Relaxed structures from a DFT study of these cases:
- a single Rh adatom on bare C54-TiSi2(001)
- a 2-atom Rh cluster on bare C54-TiSi2(001)
- a 3-atom Rh cluster on bare C54-TiSi2(001)

They can include metastable forms and reference structures, such as a clean host or a free molecule. Learned potentials proposed many of the starting structures, and made any amorphous part.

A slab (RhSi64Ti32), relaxed in r2SCAN+rVV10 with the first 48 atoms held:
97
Lattice="12.5473 0 0 -1.763 12.492 0 0 0 25" pbc="T T F"
Si 4.962 0.254 2
Ti 2.242 0.781 2
Si 12.07 1.307 2
Si 9.447 1.816 2
Ti 6.727 2.342 2
Si 4.008 2.869 2
Si 1.384 3.377 2
Ti 11.212 3.904 2
Si 8.493 4.43 2
Si 5.869 4.938 2
Ti 3.15 5.465 2
Si 0.43 5.992 2
Si 10.354 6.5 2
Ti 7.634 7.027 2
Si 4.915 7.553 2
Si 2.292 8.062 2
Ti -0.428 8.588 2
Si 9.4 9.115 2
Si 6.776 9.623 2
Ti 4.057 10.15 2
Si 1.338 10.676 2
Si -1.286 11.184 2
Ti 8.542 11.711 2
Si 5.822 12.238 2
Ti 0 0 4.127
Si 9.828 0.527 4.127
Si 7.204 1.035 4.127
Ti 4.485 1.562 4.127
Si 1.765 2.088 4.127
Si 11.689 2.596 4.127
Ti 8.97 3.123 4.127
Si 6.25 3.65 4.127
Si 3.627 4.158 4.127
Ti 0.907 4.684 4.127
Si 10.735 5.211 4.127
Si 8.111 5.719 4.127
Ti 5.392 6.246 4.127
Si 2.673 6.773 4.127
Si 0.049 7.281 4.127
Ti 9.877 7.807 4.127
Si 7.158 8.334 4.127
Si 4.534 8.842 4.127
Ti 1.814 9.369 4.127
Si -0.905 9.896 4.127
Si 9.019 10.404 4.127
Ti 6.299 10.93 4.127
Si 3.58 11.457 4.127
Si 0.956 11.965 4.127
Si 3.671 0.488 6.238
Si 8.058 2.068 6.242
Ti 11.642 6.258 6.232
Ti 3.588 7.828 6.235
Ti 4.542 12.487 6.235
Ti 10.79 1.56 6.336
Si 5.441 2.541 6.346
Si -0.031 3.718 6.333
Si 9.86 4.188 6.252
Ti 7.138 4.709 6.339
Si 1.841 5.746 6.258
Si 8.907 6.799 6.265
Si 6.289 7.347 6.271
Si 0.84 8.395 6.288
Si 10.808 8.808 6.268
Ti 8.084 9.363 6.255
Si 5.36 9.944 6.272
Si 2.768 10.361 6.264
Ti 0.022 10.915 6.281
Si 9.839 11.408 6.259
Si 7.24 11.94 6.25
Si 0.935 0.979 6.367
Ti 2.699 3.126 6.416
Si 4.423 5.259 6.355
Ti 8.744 0.814 8.342
Si 2.766 1.171 8.316
Si 11.503 0.037 8.406
Ti 0.363 2.304 8.431
Si 10.266 3.088 8.359
Si 7.726 3.157 8.365
Ti 5.138 3.963 8.427
Si 1.733 4.647 8.412
Ti 9.26 5.462 8.38
Si 6.542 6.265 8.42
Ti 1.254 7.094 8.386
Si 11.117 7.478 8.387
Si 8.452 7.985 8.391
Ti 5.768 8.727 8.397
Si 3.042 9.035 8.402
Ti 10.207 9.972 8.418
Si 7.641 10.743 8.362
Ti 2.5 11.633 8.405
Si 5.94 1.211 8.496
Si -0.648 5.131 8.524
Si 3.945 6.631 8.477
Si 0.531 9.636 8.463
Si 5.188 11.417 8.456
Rh -0.474 11.867 8.567
Si 2.912 3.1 9.546

A slab (RhSi64Ti32), relaxed in RPBE with the first 48 atoms held:
97
Lattice="12.5473 0 0 -1.763 12.492 0 0 0 25" pbc="T T F"
Si 4.962 0.254 2
Ti 2.242 0.781 2
Si 12.07 1.307 2
Si 9.447 1.816 2
Ti 6.727 2.342 2
Si 4.008 2.869 2
Si 1.384 3.377 2
Ti 11.212 3.904 2
Si 8.493 4.43 2
Si 5.869 4.938 2
Ti 3.15 5.465 2
Si 0.43 5.992 2
Si 10.354 6.5 2
Ti 7.634 7.027 2
Si 4.915 7.553 2
Si 2.292 8.062 2
Ti -0.428 8.588 2
Si 9.4 9.115 2
Si 6.776 9.623 2
Ti 4.057 10.15 2
Si 1.338 10.676 2
Si -1.286 11.184 2
Ti 8.542 11.711 2
Si 5.822 12.238 2
Ti 0 0 4.127
Si 9.828 0.527 4.127
Si 7.204 1.035 4.127
Ti 4.485 1.562 4.127
Si 1.765 2.088 4.127
Si 11.689 2.596 4.127
Ti 8.97 3.123 4.127
Si 6.25 3.65 4.127
Si 3.627 4.158 4.127
Ti 0.907 4.684 4.127
Si 10.735 5.211 4.127
Si 8.111 5.719 4.127
Ti 5.392 6.246 4.127
Si 2.673 6.773 4.127
Si 0.049 7.281 4.127
Ti 9.877 7.807 4.127
Si 7.158 8.334 4.127
Si 4.534 8.842 4.127
Ti 1.814 9.369 4.127
Si -0.905 9.896 4.127
Si 9.019 10.404 4.127
Ti 6.299 10.93 4.127
Si 3.58 11.457 4.127
Si 0.956 11.965 4.127
Si 3.648 0.492 6.274
Si 8.047 2.079 6.289
Si 9.872 4.183 6.297
Si 1.826 5.758 6.282
Ti 11.644 6.26 6.267
Si 8.912 6.799 6.312
Si 6.306 7.321 6.316
Ti 3.597 7.82 6.268
Si 0.845 8.397 6.323
Si 10.805 8.816 6.307
Ti 8.081 9.361 6.284
Si 5.362 9.926 6.318
Si 2.773 10.361 6.294
Ti 0.023 10.921 6.305
Si 9.83 11.427 6.299
Si 7.245 11.938 6.298
Ti 4.544 12.484 6.271
Si 0.938 0.972 6.429
Ti 10.777 1.562 6.362
Si 5.428 2.548 6.369
Ti 2.706 3.122 6.437
Si -0.028 3.709 6.375
Ti 7.144 4.699 6.36
Si 4.431 5.253 6.383
Ti 8.695 0.803 8.429
Si 2.913 1.288 8.428
Si 10.28 3.06 8.434
Si 7.688 3.198 8.436
Si 7.651 10.706 8.449
Si 11.501 0.086 8.481
Si 5.861 1.222 8.522
Ti 0.416 2.333 8.53
Ti 5.01 3.912 8.52
Si 1.971 4.686 8.476
Si -0.545 5.099 8.549
Ti 9.303 5.473 8.472
Si 6.561 6.174 8.483
Si 3.956 6.609 8.532
Ti 1.271 7.1 8.454
Si 11.139 7.493 8.45
Si 8.461 8.024 8.47
Ti 5.785 8.681 8.486
Si 3.068 9.041 8.45
Si 0.496 9.644 8.522
Ti 10.25 10.024 8.484
Si 5.143 11.354 8.497
Ti 2.448 11.623 8.466
Rh -0.425 11.966 8.66
Si 2.819 3.099 9.877

A slab (RhSi64Ti32), relaxed in PBEsol with the first 48 atoms held:
97
Lattice="12.5473 0 0 -1.763 12.492 0 0 0 25" pbc="T T F"
Si 4.962 0.254 2
Ti 2.242 0.781 2
Si 12.07 1.307 2
Si 9.447 1.816 2
Ti 6.727 2.342 2
Si 4.008 2.869 2
Si 1.384 3.377 2
Ti 11.212 3.904 2
Si 8.493 4.43 2
Si 5.869 4.938 2
Ti 3.15 5.465 2
Si 0.43 5.992 2
Si 10.354 6.5 2
Ti 7.634 7.027 2
Si 4.915 7.553 2
Si 2.292 8.062 2
Ti -0.428 8.588 2
Si 9.4 9.115 2
Si 6.776 9.623 2
Ti 4.057 10.15 2
Si 1.338 10.676 2
Si -1.286 11.184 2
Ti 8.542 11.711 2
Si 5.822 12.238 2
Ti 0 0 4.127
Si 9.828 0.527 4.127
Si 7.204 1.035 4.127
Ti 4.485 1.562 4.127
Si 1.765 2.088 4.127
Si 11.689 2.596 4.127
Ti 8.97 3.123 4.127
Si 6.25 3.65 4.127
Si 3.627 4.158 4.127
Ti 0.907 4.684 4.127
Si 10.735 5.211 4.127
Si 8.111 5.719 4.127
Ti 5.392 6.246 4.127
Si 2.673 6.773 4.127
Si 0.049 7.281 4.127
Ti 9.877 7.807 4.127
Si 7.158 8.334 4.127
Si 4.534 8.842 4.127
Ti 1.814 9.369 4.127
Si -0.905 9.896 4.127
Si 9.019 10.404 4.127
Ti 6.299 10.93 4.127
Si 3.58 11.457 4.127
Si 0.956 11.965 4.127
Si 3.683 0.493 6.226
Si 8.059 2.068 6.241
Si 1.828 5.758 6.245
Ti 11.647 6.26 6.228
Ti 3.596 7.824 6.234
Si 7.224 11.951 6.245
Ti 4.542 12.483 6.242
Ti 10.774 1.557 6.322
Si 5.418 2.563 6.323
Si -0.02 3.707 6.321
Si 9.864 4.176 6.252
Ti 7.149 4.697 6.318
Si 4.44 5.248 6.33
Si 8.933 6.781 6.26
Si 6.295 7.324 6.262
Si 0.857 8.395 6.278
Si 10.799 8.815 6.263
Ti 8.087 9.357 6.263
Si 5.374 9.917 6.274
Si 2.758 10.363 6.255
Ti 0.021 10.922 6.269
Si 9.837 11.43 6.26
Si 0.904 0.983 6.361
Ti 2.698 3.13 6.411
Ti 8.637 0.789 8.347
Si 2.778 1.205 8.297
Si 10.259 3.022 8.348
Si 7.689 3.187 8.347
Si 7.641 10.767 8.346
Si 11.472 0.101 8.403
Si 5.791 1.248 8.427
Ti 0.409 2.337 8.426
Ti 5.086 3.96 8.421
Si 1.852 4.681 8.409
Ti 9.323 5.451 8.381
Si 6.604 6.187 8.382
Si 3.971 6.598 8.441
Ti 1.288 7.114 8.372
Si 11.152 7.505 8.371
Si 8.506 7.961 8.374
Ti 5.83 8.661 8.401
Si 3.104 9.079 8.364
Si 0.47 9.638 8.442
Ti 10.209 10.012 8.394
Si 5.108 11.267 8.377
Ti 2.413 11.629 8.382
Si -0.577 5.095 8.472
Rh -0.494 11.915 8.543
Si 2.916 3.092 9.599

A slab (Rh2Si64Ti32), relaxed in r2SCAN+rVV10 with the first 48 atoms held:
98
Lattice="12.5473 0 0 -1.763 12.492 0 0 0 25" pbc="T T F"
Si 4.962 0.254 2
Ti 2.242 0.781 2
Si 12.07 1.307 2
Si 9.447 1.816 2
Ti 6.727 2.342 2
Si 4.008 2.869 2
Si 1.384 3.377 2
Ti 11.212 3.904 2
Si 8.493 4.43 2
Si 5.869 4.938 2
Ti 3.15 5.465 2
Si 0.43 5.992 2
Si 10.354 6.5 2
Ti 7.634 7.027 2
Si 4.915 7.553 2
Si 2.292 8.062 2
Ti -0.428 8.588 2
Si 9.4 9.115 2
Si 6.776 9.623 2
Ti 4.057 10.15 2
Si 1.338 10.676 2
Si -1.286 11.184 2
Ti 8.542 11.711 2
Si 5.822 12.238 2
Ti 0 0 4.127
Si 9.828 0.527 4.127
Si 7.204 1.035 4.127
Ti 4.485 1.562 4.127
Si 1.765 2.088 4.127
Si 11.689 2.596 4.127
Ti 8.97 3.123 4.127
Si 6.25 3.65 4.127
Si 3.627 4.158 4.127
Ti 0.907 4.684 4.127
Si 10.735 5.211 4.127
Si 8.111 5.719 4.127
Ti 5.392 6.246 4.127
Si 2.673 6.773 4.127
Si 0.049 7.281 4.127
Ti 9.877 7.807 4.127
Si 7.158 8.334 4.127
Si 4.534 8.842 4.127
Ti 1.814 9.369 4.127
Si -0.905 9.896 4.127
Si 9.019 10.404 4.127
Ti 6.299 10.93 4.127
Si 3.58 11.457 4.127
Si 0.956 11.965 4.127
Si 9.87 4.21 6.25
Ti 11.651 6.236 6.237
Ti 8.105 9.376 6.246
Si 9.899 11.41 6.246
Ti 6.28 0.008 6.273
Si 3.54 0.552 6.27
Si 0.916 1.039 6.27
Ti 10.747 1.57 6.333
Si 8.046 2.099 6.258
Si 5.418 2.564 6.316
Ti 2.709 3.106 6.289
Si -0.04 3.692 6.294
Ti 7.16 4.719 6.326
Si 4.447 5.228 6.304
Si 1.853 5.673 6.288
Si 8.909 6.826 6.271
Si 6.305 7.335 6.265
Ti 3.603 7.81 6.29
Si 0.897 8.277 6.263
Si 10.826 8.79 6.272
Si 5.346 9.944 6.296
Si 2.751 10.366 6.286
Ti 0.037 10.907 6.338
Si 7.265 11.911 6.279
Si 11.309 0.002 8.378
Ti 8.749 0.831 8.354
Ti 0.304 2.327 8.389
Si 10.232 3.139 8.388
Si 7.733 3.255 8.399
Ti 4.966 3.899 8.409
Si -0.504 4.999 8.44
Ti 9.312 5.537 8.389
Si 6.59 6.205 8.384
Si 4.047 6.457 8.444
Ti 1.328 6.922 8.431
Si 11.195 7.455 8.416
Si 8.497 8.137 8.417
Ti 5.779 8.666 8.411
Si 0.501 9.378 8.377
Ti 10.388 10.078 8.381
Ti 2.401 11.782 8.421
Si -0.507 12.398 8.389
Si 6.095 1.345 8.471
Si 2.172 4.384 8.454
Si 3.04 8.905 8.536
Si 7.689 10.601 8.462
Si 5.267 11.363 8.464
Si 2.92 2.085 8.643
Rh 3.787 10.531 9.938
Rh 4.461 1.077 9.99

A slab (Rh2Si64Ti32), relaxed in RPBE with the first 48 atoms held:
98
Lattice="12.5473 0 0 -1.763 12.492 0 0 0 25" pbc="T T F"
Si 4.962 0.254 2
Ti 2.242 0.781 2
Si 12.07 1.307 2
Si 9.447 1.816 2
Ti 6.727 2.342 2
Si 4.008 2.869 2
Si 1.384 3.377 2
Ti 11.212 3.904 2
Si 8.493 4.43 2
Si 5.869 4.938 2
Ti 3.15 5.465 2
Si 0.43 5.992 2
Si 10.354 6.5 2
Ti 7.634 7.027 2
Si 4.915 7.553 2
Si 2.292 8.062 2
Ti -0.428 8.588 2
Si 9.4 9.115 2
Si 6.776 9.623 2
Ti 4.057 10.15 2
Si 1.338 10.676 2
Si -1.286 11.184 2
Ti 8.542 11.711 2
Si 5.822 12.238 2
Ti 0 0 4.127
Si 9.828 0.527 4.127
Si 7.204 1.035 4.127
Ti 4.485 1.562 4.127
Si 1.765 2.088 4.127
Si 11.689 2.596 4.127
Ti 8.97 3.123 4.127
Si 6.25 3.65 4.127
Si 3.627 4.158 4.127
Ti 0.907 4.684 4.127
Si 10.735 5.211 4.127
Si 8.111 5.719 4.127
Ti 5.392 6.246 4.127
Si 2.673 6.773 4.127
Si 0.049 7.281 4.127
Ti 9.877 7.807 4.127
Si 7.158 8.334 4.127
Si 4.534 8.842 4.127
Ti 1.814 9.369 4.127
Si -0.905 9.896 4.127
Si 9.019 10.404 4.127
Ti 6.299 10.93 4.127
Si 3.58 11.457 4.127
Si 0.956 11.965 4.127
Ti 6.278 0.008 6.316
Si 3.542 0.55 6.317
Si 0.925 1.03 6.311
Si 8.037 2.109 6.301
Ti 2.706 3.103 6.326
Si -0.039 3.682 6.328
Si 9.88 4.2 6.291
Ti 7.163 4.714 6.333
Si 4.444 5.23 6.344
Si 1.854 5.678 6.327
Ti 11.656 6.235 6.277
Si 8.916 6.813 6.308
Si 6.313 7.316 6.311
Ti 3.602 7.814 6.326
Si 0.888 8.295 6.313
Si 10.828 8.8 6.306
Ti 8.103 9.376 6.286
Si 5.346 9.932 6.343
Si 2.755 10.372 6.324
Ti 0.037 10.911 6.346
Si 9.89 11.422 6.286
Si 7.262 11.921 6.316
Ti 10.747 1.568 6.353
Si 5.414 2.572 6.354
Si 11.304 0.036 8.439
Ti 8.728 0.839 8.436
Si 6.078 1.355 8.533
Ti 0.314 2.318 8.466
Si 10.235 3.102 8.452
Si 7.708 3.312 8.473
Ti 4.957 3.902 8.497
Si 2.175 4.379 8.522
Si -0.492 4.971 8.499
Ti 9.334 5.529 8.475
Si 6.616 6.136 8.455
Si 4.049 6.477 8.525
Ti 1.32 6.933 8.505
Si 11.193 7.491 8.468
Si 8.518 8.113 8.474
Ti 5.812 8.647 8.498
Si 0.533 9.452 8.459
Ti 10.389 10.089 8.462
Si 7.7 10.626 8.526
Si 5.251 11.342 8.532
Ti 2.383 11.766 8.506
Si -0.482 12.355 8.459
Si 3.077 8.874 8.633
Si 2.932 2.046 8.698
Rh 4.476 1.085 10.122
Rh 3.791 10.525 10.072

A slab (Rh2Si64Ti32), relaxed in PBEsol with the first 48 atoms held:
98
Lattice="12.5473 0 0 -1.763 12.492 0 0 0 25" pbc="T T F"
Si 4.962 0.254 2
Ti 2.242 0.781 2
Si 12.07 1.307 2
Si 9.447 1.816 2
Ti 6.727 2.342 2
Si 4.008 2.869 2
Si 1.384 3.377 2
Ti 11.212 3.904 2
Si 8.493 4.43 2
Si 5.869 4.938 2
Ti 3.15 5.465 2
Si 0.43 5.992 2
Si 10.354 6.5 2
Ti 7.634 7.027 2
Si 4.915 7.553 2
Si 2.292 8.062 2
Ti -0.428 8.588 2
Si 9.4 9.115 2
Si 6.776 9.623 2
Ti 4.057 10.15 2
Si 1.338 10.676 2
Si -1.286 11.184 2
Ti 8.542 11.711 2
Si 5.822 12.238 2
Ti 0 0 4.127
Si 9.828 0.527 4.127
Si 7.204 1.035 4.127
Ti 4.485 1.562 4.127
Si 1.765 2.088 4.127
Si 11.689 2.596 4.127
Ti 8.97 3.123 4.127
Si 6.25 3.65 4.127
Si 3.627 4.158 4.127
Ti 0.907 4.684 4.127
Si 10.735 5.211 4.127
Si 8.111 5.719 4.127
Ti 5.392 6.246 4.127
Si 2.673 6.773 4.127
Si 0.049 7.281 4.127
Ti 9.877 7.807 4.127
Si 7.158 8.334 4.127
Si 4.534 8.842 4.127
Ti 1.814 9.369 4.127
Si -0.905 9.896 4.127
Si 9.019 10.404 4.127
Ti 6.299 10.93 4.127
Si 3.58 11.457 4.127
Si 0.956 11.965 4.127
Si 9.87 4.202 6.245
Ti 11.656 6.235 6.247
Si 9.901 11.419 6.243
Ti 6.282 0.009 6.269
Si 3.547 0.554 6.275
Si 0.91 1.039 6.263
Ti 10.746 1.568 6.32
Si 8.05 2.101 6.254
Si 5.404 2.574 6.305
Ti 2.707 3.109 6.278
Si -0.027 3.675 6.279
Ti 7.167 4.714 6.304
Si 4.459 5.224 6.297
Si 1.845 5.681 6.283
Si 8.925 6.807 6.263
Si 6.301 7.324 6.265
Ti 3.603 7.811 6.284
Si 0.901 8.288 6.262
Si 10.818 8.805 6.263
Ti 8.104 9.374 6.255
Si 5.352 9.932 6.297
Si 2.743 10.367 6.28
Ti 0.033 10.913 6.319
Si 7.253 11.924 6.271
Si 11.289 0.045 8.357
Ti 8.706 0.833 8.35
Si 6.065 1.359 8.44
Ti 0.333 2.32 8.382
Si 10.245 3.091 8.364
Si 7.714 3.295 8.383
Ti 4.952 3.895 8.408
Si 2.181 4.388 8.433
Si -0.462 4.944 8.406
Ti 9.354 5.518 8.384
Si 6.62 6.151 8.372
Si 4.045 6.468 8.435
Ti 1.319 6.943 8.414
Si 11.179 7.516 8.385
Si 8.527 8.08 8.388
Ti 5.806 8.647 8.411
Si 0.513 9.432 8.374
Ti 10.37 10.098 8.372
Si 7.683 10.647 8.437
Si 5.246 11.331 8.445
Ti 2.391 11.762 8.414
Si -0.494 12.37 8.376
Si 3.076 8.89 8.531
Si 2.95 2.032 8.576
Rh 3.754 10.553 9.932
Rh 4.458 1.046 9.977

A slab (Rh3Si64Ti32), relaxed in r2SCAN+rVV10 with the first 48 atoms held:
99
Lattice="12.5473 0 0 -1.763 12.492 0 0 0 25" pbc="T T F"
Si 4.962 0.254 2
Ti 2.242 0.781 2
Si 12.07 1.307 2
Si 9.447 1.816 2
Ti 6.727 2.342 2
Si 4.008 2.869 2
Si 1.384 3.377 2
Ti 11.212 3.904 2
Si 8.493 4.43 2
Si 5.869 4.938 2
Ti 3.15 5.465 2
Si 0.43 5.992 2
Si 10.354 6.5 2
Ti 7.634 7.027 2
Si 4.915 7.553 2
Si 2.292 8.062 2
Ti -0.428 8.588 2
Si 9.4 9.115 2
Si 6.776 9.623 2
Ti 4.057 10.15 2
Si 1.338 10.676 2
Si -1.286 11.184 2
Ti 8.542 11.711 2
Si 5.822 12.238 2
Ti 0 0 4.127
Si 9.828 0.527 4.127
Si 7.204 1.035 4.127
Ti 4.485 1.562 4.127
Si 1.765 2.088 4.127
Si 11.689 2.596 4.127
Ti 8.97 3.123 4.127
Si 6.25 3.65 4.127
Si 3.627 4.158 4.127
Ti 0.907 4.684 4.127
Si 10.735 5.211 4.127
Si 8.111 5.719 4.127
Ti 5.392 6.246 4.127
Si 2.673 6.773 4.127
Si 0.049 7.281 4.127
Ti 9.877 7.807 4.127
Si 7.158 8.334 4.127
Si 4.534 8.842 4.127
Ti 1.814 9.369 4.127
Si -0.905 9.896 4.127
Si 9.019 10.404 4.127
Ti 6.299 10.93 4.127
Si 3.58 11.457 4.127
Si 0.956 11.965 4.127
Si 0.913 1.05 6.238
Si 8.018 2.053 6.23
Ti 2.706 3.115 6.238
Si 7.25 11.957 6.242
Ti 4.509 12.474 6.249
Si 3.547 0.582 6.275
Ti 10.73 1.584 6.336
Si 5.48 2.531 6.286
Si 0.032 3.594 6.257
Si 9.783 4.3 6.257
Ti 7.174 4.71 6.343
Si 4.5 5.179 6.267
Si 1.858 5.643 6.326
Si 8.916 6.848 6.31
Si 6.312 7.292 6.29
Ti 3.604 7.799 6.312
Si 0.9 8.296 6.271
Si 10.802 8.822 6.254
Ti 8.042 9.412 6.269
Si 5.352 9.942 6.3
Si 2.719 10.431 6.255
Ti 0.039 10.916 6.299
Si 9.861 11.472 6.252
Ti -0.87 6.216 6.368
Rh 8.861 3.138 8.167
Si 11.244 0.109 8.348
Si 11.119 3.68 8.277
Si -0.588 12.35 8.339
Ti 8.394 0.618 8.422
Ti 0.675 2.332 8.407
Ti 5.184 3.851 8.368
Si 4.159 6.296 8.378
Ti 1.538 7.01 8.401
Si 11.207 7.746 8.408
Si 8.54 8.195 8.444
Ti 5.778 8.631 8.397
Si 3.034 9.291 8.395
Si 0.552 9.443 8.398
Ti 10.413 10.188 8.361
Si 4.639 11.152 8.439
Ti 2.044 11.733 8.37
Si 5.622 1.14 8.479
Si 3.297 2.012 8.47
Si 2.471 4.357 8.493
Si 6.653 6.17 8.486
Ti 9.455 5.757 8.559
Si 7.814 10.472 8.639
Si -0.503 5.68 9.13
Si 7.488 4.322 9.645
Rh 7.112 1.996 9.946
Rh 6.226 11.407 10.007

A slab (Rh3Si64Ti32), relaxed in RPBE with the first 48 atoms held:
99
Lattice="12.5473 0 0 -1.763 12.492 0 0 0 25" pbc="T T F"
Si 4.962 0.254 2
Ti 2.242 0.781 2
Si 12.07 1.307 2
Si 9.447 1.816 2
Ti 6.727 2.342 2
Si 4.008 2.869 2
Si 1.384 3.377 2
Ti 11.212 3.904 2
Si 8.493 4.43 2
Si 5.869 4.938 2
Ti 3.15 5.465 2
Si 0.43 5.992 2
Si 10.354 6.5 2
Ti 7.634 7.027 2
Si 4.915 7.553 2
Si 2.292 8.062 2
Ti -0.428 8.588 2
Si 9.4 9.115 2
Si 6.776 9.623 2
Ti 4.057 10.15 2
Si 1.338 10.676 2
Si -1.286 11.184 2
Ti 8.542 11.711 2
Si 5.822 12.238 2
Ti 0 0 4.127
Si 9.828 0.527 4.127
Si 7.204 1.035 4.127
Ti 4.485 1.562 4.127
Si 1.765 2.088 4.127
Si 11.689 2.596 4.127
Ti 8.97 3.123 4.127
Si 6.25 3.65 4.127
Si 3.627 4.158 4.127
Ti 0.907 4.684 4.127
Si 10.735 5.211 4.127
Si 8.111 5.719 4.127
Ti 5.392 6.246 4.127
Si 2.673 6.773 4.127
Si 0.049 7.281 4.127
Ti 9.877 7.807 4.127
Si 7.158 8.334 4.127
Si 4.534 8.842 4.127
Ti 1.814 9.369 4.127
Si -0.905 9.896 4.127
Si 9.019 10.404 4.127
Ti 6.299 10.93 4.127
Si 3.58 11.457 4.127
Si 0.956 11.965 4.127
Si 3.545 0.574 6.314
Si 0.916 1.043 6.276
Si 8.021 2.057 6.271
Si 5.476 2.538 6.32
Ti 2.707 3.115 6.275
Si 0.023 3.609 6.307
Si 9.785 4.282 6.301
Si 4.491 5.19 6.311
Si 6.316 7.29 6.325
Ti 3.605 7.8 6.33
Si 0.892 8.305 6.314
Si 10.804 8.823 6.295
Ti 8.047 9.412 6.305
Si 5.355 9.935 6.336
Si 2.727 10.42 6.296
Ti 0.039 10.917 6.315
Si 9.855 11.478 6.293
Si 7.244 11.956 6.287
Ti 4.51 12.471 6.29
Ti 10.724 1.592 6.364
Ti 7.171 4.712 6.365
Si 1.858 5.652 6.363
Ti -0.867 6.214 6.403
Si 8.926 6.839 6.358
Rh 8.798 3.162 8.269
Si 11.256 0.14 8.416
Si 11.085 3.636 8.378
Ti 5.198 3.854 8.447
Ti 10.404 10.185 8.441
Si -0.56 12.319 8.403
Ti 8.404 0.62 8.498
Si 5.64 1.151 8.544
Si 3.292 1.997 8.527
Ti 0.668 2.322 8.48
Si 2.434 4.379 8.547
Si 4.159 6.33 8.451
Ti 1.538 7.022 8.484
Si 11.229 7.735 8.47
Si 8.52 8.194 8.51
Ti 5.777 8.624 8.475
Si 3.049 9.255 8.464
Si 0.544 9.489 8.467
Si 4.657 11.141 8.503
Ti 2.061 11.73 8.454
Si 6.665 6.154 8.554
Ti 9.453 5.76 8.657
Si 7.803 10.495 8.699
Si -0.484 5.641 9.217
Si 7.479 4.343 9.853
Rh 7.09 1.983 10.099
Rh 6.216 11.391 10.134

A slab (Rh3Si64Ti32), relaxed in PBEsol with the first 48 atoms held:
99
Lattice="12.5473 0 0 -1.763 12.492 0 0 0 25" pbc="T T F"
Si 4.962 0.254 2
Ti 2.242 0.781 2
Si 12.07 1.307 2
Si 9.447 1.816 2
Ti 6.727 2.342 2
Si 4.008 2.869 2
Si 1.384 3.377 2
Ti 11.212 3.904 2
Si 8.493 4.43 2
Si 5.869 4.938 2
Ti 3.15 5.465 2
Si 0.43 5.992 2
Si 10.354 6.5 2
Ti 7.634 7.027 2
Si 4.915 7.553 2
Si 2.292 8.062 2
Ti -0.428 8.588 2
Si 9.4 9.115 2
Si 6.776 9.623 2
Ti 4.057 10.15 2
Si 1.338 10.676 2
Si -1.286 11.184 2
Ti 8.542 11.711 2
Si 5.822 12.238 2
Ti 0 0 4.127
Si 9.828 0.527 4.127
Si 7.204 1.035 4.127
Ti 4.485 1.562 4.127
Si 1.765 2.088 4.127
Si 11.689 2.596 4.127
Ti 8.97 3.123 4.127
Si 6.25 3.65 4.127
Si 3.627 4.158 4.127
Ti 0.907 4.684 4.127
Si 10.735 5.211 4.127
Si 8.111 5.719 4.127
Ti 5.392 6.246 4.127
Si 2.673 6.773 4.127
Si 0.049 7.281 4.127
Ti 9.877 7.807 4.127
Si 7.158 8.334 4.127
Si 4.534 8.842 4.127
Ti 1.814 9.369 4.127
Si -0.905 9.896 4.127
Si 9.019 10.404 4.127
Ti 6.299 10.93 4.127
Si 3.58 11.457 4.127
Si 0.956 11.965 4.127
Si 3.571 0.504 6.248
Si 0.918 1.04 6.239
Si 8.011 2.056 6.228
Si 1.825 5.725 6.242
Ti 3.602 7.794 6.235
Si 0.895 8.311 6.24
Ti 4.514 12.455 6.248
Ti 10.744 1.588 6.34
Si 5.461 2.539 6.321
Ti 2.718 3.121 6.3
Si -0.043 3.657 6.281
Si 9.888 4.192 6.306
Si 4.48 5.221 6.305
Ti 11.651 6.25 6.3
Si 8.931 6.808 6.295
Si 6.316 7.291 6.268
Si 10.799 8.847 6.266
Ti 8.071 9.401 6.276
Si 5.385 9.912 6.285
Si 2.756 10.367 6.255
Ti 0.049 10.914 6.271
Si 9.867 11.484 6.267
Si 7.259 11.95 6.256
Ti 7.169 4.688 6.385
Rh 8.841 3.119 8.185
Si 2.227 4.6 8.345
Si 0.534 9.471 8.331
Si -0.441 12.353 8.336
Si 11.36 0.16 8.442
Si 3.23 1.655 8.389
Ti 0.652 2.379 8.382
Ti 4.909 3.842 8.405
Si -0.399 4.829 8.413
Si 4.066 6.509 8.399
Ti 1.373 7.025 8.383
Si 11.219 7.684 8.388
Si 8.601 8.122 8.439
Ti 5.847 8.64 8.414
Si 3.131 9.077 8.369
Ti 10.445 10.203 8.373
Si 4.702 11.094 8.399
Ti 2.136 11.605 8.372
Ti 8.475 0.607 8.455
Si 5.648 1.116 8.456
Ti 9.487 5.63 8.491
Si 6.619 6.204 8.465
Si 7.852 10.453 8.612
Si 10.829 2.44 8.986
Si 7.287 4.26 9.459
Rh 7.087 1.959 9.938
Rh 6.263 11.376 9.989
